Relaxed structures: ZnS/ZnSe on ZnS0.75Se0.25(110)

Each layer is strained to the substrate's lattice, and an alloy is one quasirandom cell.

Bulk ZnS, strained in its (110) plane (ZnS), relaxed in r2SCAN+rVV10:
{"group": "Imm2", "cell": {"a": 3.762, "b": 3.847, "c": 5.44}, "sites": [["S", "2b", 0, 0.5, 0.498], ["Zn", "2a", 0, 0, 0.252]]}

Bulk ZnSe, strained in its (110) plane (ZnSe), relaxed in r2SCAN+rVV10:
{"group": "Imm2", "cell": {"a": 3.847, "b": 4.12, "c": 5.44}, "sites": [["Se", "2b", 0, 0.5, 0.2429], ["Zn", "2a", 0, 0, 0.0071]]}

A superlattice of the two layers (8 S, 8 Se and 16 Zn atoms), relaxed in r2SCAN:
32
Lattice="3.8467 0 0 0 5.44 0 0 0 31.5304" pbc="T T T"
S 1.923 4.069 0.936
Zn 0 5.389 0.961
S 0 1.346 2.824
Zn 1.923 2.68 2.811
S 1.923 4.063 4.695
Zn 0 5.404 4.704
S 0 1.345 6.586
Zn 1.923 2.685 6.581
S 1.923 4.065 8.465
Zn 0 5.406 8.469
Zn 1.923 2.683 10.346
S 0 1.343 10.355
S 1.923 4.064 12.227
Zn 0 5.399 12.239
S 0 1.347 14.114
Zn 1.923 2.667 14.089
Zn 0 0.075 16.056
Se 1.923 4.064 16.085
Se 0 1.346 18.132
Zn 1.923 2.787 18.148
Zn 0 0.064 20.194
Se 1.923 4.069 20.206
Se 0 1.347 22.256
Zn 1.923 2.782 22.264
Zn 0 0.063 24.316
Se 1.923 4.068 24.322
Se 0 1.349 26.374
Zn 1.923 2.785 26.384
Zn 0 0.069 28.434
Se 1.923 4.068 28.447
Se 0 1.347 30.496
Zn 1.923 2.798 30.524
